Relaxed structures from a DFT study of HfCl4 adsorbed on amorphous SiO2 with 4.1 Si-CH3 per nm²

They can include metastable forms and reference structures, such as a clean host or a free molecule. Learned potentials proposed many of the starting structures, and made any amorphous part.

A slab (C6Cl4H24HfO54Si29), relaxed in r2SCAN+rVV10 with the first 34 atoms held:
118
Lattice="12.0481 0 0 -0.1842 12.0409 0 0 0 32" pbc="T T F"
H 6.495 8.504 5
H 1.397 2.37 5.221
H 5.891 4.253 5.189
H 11.44 11.547 5.236
O 0.269 11.591 5.618
O 0.771 2.226 5.933
O 8.161 3.645 6.092
H 10.633 4.226 6.212
Si 6.606 3.958 6.436
Si 6.571 8.685 6.449
Si 0.771 0.764 6.654
O 7.192 10.182 6.744
H 2.94 4.14 6.884
Si 9.444 3.98 7.027
O 5.941 2.668 7.147
O 7.549 7.546 7.092
O 5.076 8.57 7.086
O 2.237 0.405 7.21
O 6.488 5.182 7.481
O 9.145 0.083 7.704
O 11.695 0.874 7.784
O 9.067 5.368 7.81
O 3.884 10.753 7.875
O 9.703 2.679 7.951
Si 7.654 6.183 7.968
Si 7.948 10.878 8
Si 3.326 0.06 8.346
Si 10.2 1.178 8.301
Si 4.285 9.267 8.312
O 8.806 9.659 8.647
O 2.967 8.441 8.835
O 6.863 11.426 9.101
O 5.329 9.28 9.562
O 2.308 11.819 9.685
Si 2.98 4.307 8.333
O 2.974 5.902 8.469
O 4.469 1.163 8.66
Si 5.35 2.523 8.666
O 4.346 3.74 8.983
O 1.75 3.651 9.168
O 7.335 6.454 9.53
Si 2.846 7.029 9.589
O 6.5 2.638 9.819
O 10.32 1.083 9.903
Si 9.234 9.483 10.205
O 1.425 6.833 10.345
O 10.721 10.023 10.46
O 11.694 3.264 10.608
O 4.154 7.012 10.566
Si 1.264 3.362 10.69
O 9.045 7.973 10.716
Si 7.097 11.439 10.713
O 9 3.126 10.837
Si 4.992 8.373 10.899
Si 10.424 2.32 10.952
Si 7.546 2.408 11.041
Si 7.714 7.077 10.972
Si 2.01 0.355 11.108
O 7.872 0.835 11.07
O 8.221 10.365 11.091
O 1.982 1.981 11.198
O 0.327 11.895 11.34
O 6.427 7.954 11.511
O 1.651 4.615 11.68
Si 1.179 6.178 11.817
O 3.942 9.238 11.797
Si 11.472 10.632 11.755
O 5.887 11.152 11.762
O 8.075 5.985 12.081
O 0.434 9.437 12.192
O 2.806 11.687 12.204
O 10.713 1.745 12.42
O 11.736 6.236 12.456
O 7.023 2.715 12.551
O 1.97 7.239 12.795
Si 3.381 10.327 12.826
O 10.428 11.182 12.877
H 10.433 4.283 13.175
H 8.947 3.417 13.326
Si 1.174 8.566 13.333
Si 6.031 11.155 13.418
Si 10.284 0.635 13.527
Si 8.591 5.819 13.637
H 8.306 10.242 13.693
O 8.701 0.914 13.8
C 9.513 4.225 13.757
H 7.045 9.016 13.806
O 6.166 0.636 13.911
Si 7.311 1.781 13.899
O 2.31 9.622 13.884
O 4.55 10.6 13.925
Si 11.333 6.671 14.022
O 9.74 6.954 14
C 7.312 10.037 14.082
O 0.051 8.093 14.372
H 6.33 5.391 14.491
H 6.789 7.069 14.707
H 9.775 3.971 14.784
C 7.159 6.045 14.762
H 0.251 0.733 14.919
H -0.021 4.438 14.899
C 11.224 0.822 15.082
H 7.327 10.101 15.172
C -0.05 5.467 15.253
Cl 4.268 7.849 15.399
H 11.029 1.791 15.545
C 7.114 2.685 15.48
H 6.114 3.12 15.525
H 0.969 5.769 15.504
Cl 2.77 0.197 15.585
H 7.84 3.466 15.682
H 10.942 0.046 15.798
H 7.42 5.857 15.805
Hf 3.477 10.043 15.943
H 11.421 5.495 16.181
H 7.175 1.941 16.278
Cl 5.283 10.688 17.263
Cl 1.776 9.323 17.351

A slab (C6Cl4H24HfO54Si29), relaxed in r2SCAN+rVV10 with the first 34 atoms held:
118
Lattice="12.0481 0 0 -0.1842 12.0409 0 0 0 32" pbc="T T F"
H 6.495 8.504 5
H 1.397 2.37 5.221
H 5.891 4.253 5.189
H 11.44 11.547 5.236
O 0.269 11.591 5.618
O 0.771 2.226 5.933
O 8.161 3.645 6.092
H 10.633 4.226 6.212
Si 6.606 3.958 6.436
Si 6.571 8.685 6.449
Si 0.771 0.764 6.654
O 7.192 10.182 6.744
H 2.94 4.14 6.884
Si 9.444 3.98 7.027
O 5.941 2.668 7.147
O 7.549 7.546 7.092
O 5.076 8.57 7.086
O 2.237 0.405 7.21
O 6.488 5.182 7.481
O 9.145 0.083 7.704
O 11.695 0.874 7.784
O 9.067 5.368 7.81
O 3.884 10.753 7.875
O 9.703 2.679 7.951
Si 7.654 6.183 7.968
Si 7.948 10.878 8
Si 3.326 0.06 8.346
Si 10.2 1.178 8.301
Si 4.285 9.267 8.312
O 8.806 9.659 8.647
O 2.967 8.441 8.835
O 6.863 11.426 9.101
O 5.329 9.28 9.562
O 2.308 11.819 9.685
Si 2.999 4.309 8.337
O 3.033 5.902 8.498
O 4.477 1.155 8.656
Si 5.358 2.512 8.669
O 4.36 3.73 8.989
O 1.763 3.652 9.159
O 7.331 6.439 9.527
Si 2.848 7.036 9.603
O 6.508 2.614 9.827
O 10.349 1.098 9.896
Si 9.209 9.474 10.208
O 1.412 6.812 10.321
O 10.684 10.032 10.462
O 11.698 3.288 10.593
O 4.117 7.074 10.628
Si 1.271 3.35 10.678
O 9.051 7.957 10.707
Si 7.124 11.48 10.707
O 9.015 3.155 10.832
Si 10.438 2.337 10.937
Si 5.012 8.404 10.93
O 7.998 0.845 11.002
Si 7.583 2.396 11.024
Si 7.723 7.06 10.961
Si 1.989 0.328 11.11
O 8.162 10.326 11.096
O 1.954 1.955 11.177
O 0.298 11.873 11.314
O 6.448 7.938 11.502
O 1.659 4.598 11.67
Si 1.168 6.153 11.794
Si 11.467 10.605 11.751
O 5.912 11.382 11.789
O 4.144 9.31 11.955
O 8.079 5.966 12.068
O 0.396 9.391 12.181
O 2.729 11.618 12.211
O 10.72 1.753 12.404
O 11.72 6.216 12.423
O 7.049 2.636 12.549
O 1.964 7.197 12.773
Si 3.368 10.333 12.939
O 10.44 11.169 12.887
H 10.411 4.332 13.067
H 8.967 3.418 13.27
Si 1.184 8.54 13.315
Si 6.012 11.222 13.425
Si 10.33 0.63 13.507
H 6.963 9.023 13.546
Si 8.589 5.816 13.624
C 9.528 4.228 13.7
H 8.239 10.222 13.675
O 8.735 0.868 13.789
Si 7.419 1.817 13.936
O 2.328 9.526 13.864
Cl 3.653 2.185 13.992
Si 11.338 6.645 13.995
O 9.742 6.938 13.998
C 7.224 9.985 13.988
O 4.484 10.915 13.979
O 6.245 0.667 14.141
H 6.304 5.417 14.436
O 0.063 8.05 14.36
H 6.788 7.097 14.643
H 9.861 3.954 14.698
C 7.133 6.064 14.727
H 0.321 0.882 14.829
H 0.028 4.398 14.793
C 11.297 0.877 15.04
H 7.184 9.908 15.074
C -0.052 5.405 15.2
H 11.046 1.83 15.511
C 7.318 2.78 15.488
H 0.949 5.723 15.498
H 6.361 3.3 15.553
H 8.104 3.508 15.645
Hf 4.408 0.663 15.675
H 11.109 0.082 15.764
H 7.365 5.883 15.777
H 11.391 5.361 16.108
Cl 2.247 11.612 16.194
H 7.356 2.062 16.313
Cl 5.807 11.383 16.887
Cl 4.354 2.308 17.33

A slab (C6Cl4H24HfO54Si29), relaxed in r2SCAN+rVV10 with the first 34 atoms held:
118
Lattice="12.0481 0 0 -0.1842 12.0409 0 0 0 32" pbc="T T F"
H 6.495 8.504 5
H 1.397 2.37 5.221
H 5.891 4.253 5.189
H 11.44 11.547 5.236
O 0.269 11.591 5.618
O 0.771 2.226 5.933
O 8.161 3.645 6.092
H 10.633 4.226 6.212
Si 6.606 3.958 6.436
Si 6.571 8.685 6.449
Si 0.771 0.764 6.654
O 7.192 10.182 6.744
H 2.94 4.14 6.884
Si 9.444 3.98 7.027
O 5.941 2.668 7.147
O 7.549 7.546 7.092
O 5.076 8.57 7.086
O 2.237 0.405 7.21
O 6.488 5.182 7.481
O 9.145 0.083 7.704
O 11.695 0.874 7.784
O 9.067 5.368 7.81
O 3.884 10.753 7.875
O 9.703 2.679 7.951
Si 7.654 6.183 7.968
Si 7.948 10.878 8
Si 3.326 0.06 8.346
Si 10.2 1.178 8.301
Si 4.285 9.267 8.312
O 8.806 9.659 8.647
O 2.967 8.441 8.835
O 6.863 11.426 9.101
O 5.329 9.28 9.562
O 2.308 11.819 9.685
Si 2.998 4.306 8.335
O 2.996 5.901 8.479
O 4.469 1.164 8.658
Si 5.356 2.517 8.666
O 4.367 3.744 8.985
O 1.779 3.633 9.171
O 7.333 6.453 9.528
Si 2.852 7.03 9.594
O 6.513 2.62 9.814
O 10.337 1.087 9.9
Si 9.222 9.485 10.204
O 1.423 6.813 10.336
O 10.702 10.047 10.437
O 11.71 3.276 10.581
O 4.147 7.032 10.585
Si 1.281 3.341 10.687
O 9.046 7.973 10.715
Si 7.105 11.458 10.712
O 9.017 3.145 10.814
Si 10.44 2.338 10.927
Si 4.986 8.397 10.917
Si 7.574 2.406 11.023
Si 7.709 7.085 10.964
Si 2.025 0.32 11.13
O 7.934 0.84 11.058
O 8.199 10.352 11.093
O 1.973 1.954 11.211
O 0.338 11.857 11.357
O 6.428 7.957 11.512
O 1.658 4.594 11.684
Si 11.458 10.607 11.747
Si 1.173 6.156 11.805
O 5.886 11.24 11.752
O 3.986 9.254 11.856
O 8.072 5.99 12.072
O 0.336 9.36 12.194
O 2.792 11.663 12.246
O 10.732 1.771 12.398
O 11.723 6.208 12.437
O 7.055 2.718 12.534
O 1.958 7.202 12.794
Si 3.385 10.311 12.933
O 10.411 11.19 12.86
H 10.406 4.322 13.145
H 8.937 3.44 13.283
Si 1.167 8.548 13.323
Si 5.994 11.202 13.413
Si 10.317 0.651 13.491
Si 8.579 5.836 13.624
C 9.495 4.238 13.738
H 7.088 9.076 13.704
H 8.307 10.338 13.713
O 8.76 0.962 13.846
Si 7.356 1.814 13.896
O 2.273 9.578 13.86
O 6.212 0.68 13.954
Si 11.333 6.644 14.002
O 9.74 6.948 14.007
C 7.304 10.088 14.048
O 4.559 10.681 13.953
H 6.304 5.426 14.449
O 0.067 8.039 14.388
Cl 3.001 2.43 14.588
H 6.753 7.122 14.606
H 0.369 0.697 14.688
C 7.118 6.1 14.723
H 9.772 3.959 14.752
H -0.018 4.385 14.81
C 11.373 0.835 14.984
H 7.279 10.092 15.14
C -0.069 5.396 15.211
H 11.265 1.826 15.427
C 7.162 2.766 15.454
H 6.156 3.189 15.493
H 0.942 5.696 15.494
H 7.876 3.562 15.627
H 11.141 0.087 15.744
H 7.355 5.95 15.777
H 11.383 5.371 16.126
H 7.24 2.05 16.275
Hf 2.74 1.59 16.718
Cl 2.157 11.37 16.693
Cl 1.007 2.695 17.765
Cl 4.64 1.984 17.956

A slab (C6Cl4H24HfO54Si29), relaxed in r2SCAN+rVV10 with the first 34 atoms held:
118
Lattice="12.0481 0 0 -0.1842 12.0409 0 0 0 32" pbc="T T F"
H 6.495 8.504 5
H 1.397 2.37 5.221
H 5.891 4.253 5.189
H 11.44 11.547 5.236
O 0.269 11.591 5.618
O 0.771 2.226 5.933
O 8.161 3.645 6.092
H 10.633 4.226 6.212
Si 6.606 3.958 6.436
Si 6.571 8.685 6.449
Si 0.771 0.764 6.654
O 7.192 10.182 6.744
H 2.94 4.14 6.884
Si 9.444 3.98 7.027
O 5.941 2.668 7.147
O 7.549 7.546 7.092
O 5.076 8.57 7.086
O 2.237 0.405 7.21
O 6.488 5.182 7.481
O 9.145 0.083 7.704
O 11.695 0.874 7.784
O 9.067 5.368 7.81
O 3.884 10.753 7.875
O 9.703 2.679 7.951
Si 7.654 6.183 7.968
Si 7.948 10.878 8
Si 3.326 0.06 8.346
Si 10.2 1.178 8.301
Si 4.285 9.267 8.312
O 8.806 9.659 8.647
O 2.967 8.441 8.835
O 6.863 11.426 9.101
O 5.329 9.28 9.562
O 2.308 11.819 9.685
Si 2.943 4.286 8.35
O 2.984 5.88 8.508
Si 5.339 2.519 8.644
O 4.479 1.149 8.66
O 4.302 3.697 9.002
O 1.693 3.624 9.178
O 7.342 6.463 9.528
Si 2.862 7.032 9.605
O 6.568 2.662 9.686
O 10.268 1.061 9.905
Si 9.239 9.507 10.209
O 1.446 6.804 10.362
O 10.765 9.94 10.444
O 4.153 7.056 10.598
Si 1.246 3.298 10.712
O 9.011 8.014 10.75
Si 7.125 11.518 10.71
O 11.683 3.124 10.774
O 8.998 3.143 10.911
Si 5 8.418 10.932
Si 10.352 2.225 11.033
Si 7.496 2.506 11.003
Si 7.704 7.084 10.975
Si 2.023 0.301 11.12
O 7.801 0.937 11.144
O 8.311 10.498 11.077
O 1.999 1.931 11.208
O 0.325 11.842 11.283
O 6.436 7.969 11.523
O 1.669 4.552 11.682
Si 11.618 10.476 11.696
O 5.904 11.214 11.724
Si 1.204 6.117 11.816
O 4.039 9.271 11.914
O 0.629 9.302 12.027
O 8.055 5.969 12.065
O 6.702 3.039 12.306
O 2.762 11.649 12.252
O 11.743 6.173 12.407
O 10.45 1.529 12.482
H 3.741 2.292 12.712
O 2.023 7.11 12.836
Si 3.431 10.344 12.969
O 10.728 10.963 12.975
H 10.213 4.101 13.269
Si 1.28 8.507 13.292
Si 6.048 11.335 13.379
Si 10.918 0.449 13.595
H 1.221 1.25 13.646
Si 6.007 2.399 13.644
C 4.197 2.682 13.62
H 8.677 3.315 13.582
Si 8.528 5.808 13.633
H 3.977 3.751 13.665
H 7.014 9.185 13.714
H 8.314 10.37 13.684
O 6.443 0.846 13.762
C 9.302 4.149 13.871
O 2.359 9.542 13.901
O 4.585 10.886 13.94
Si 11.336 6.649 13.953
O 9.739 6.889 13.955
C 7.305 10.186 14.041
O 0.058 8.077 14.257
C 0.477 0.916 14.37
H 3.719 2.197 14.474
H 6.208 5.675 14.484
C 7.107 6.238 14.735
H 6.873 7.301 14.651
H 0.894 0.076 14.931
H 9.582 4.009 14.916
H 11.849 4.409 14.905
O 6.623 3.105 14.991
Cl 9.528 0.516 15.104
H 0.309 1.733 15.075
H 7.309 10.209 15.132
C -0.07 5.449 15.201
H 0.997 5.631 15.349
H 7.355 6.051 15.784
H 11.485 5.589 16.166
Hf 6.782 3.028 16.877
Cl 6.513 0.816 17.495
Cl 8.825 3.879 17.599
Cl 5.034 4.277 17.739
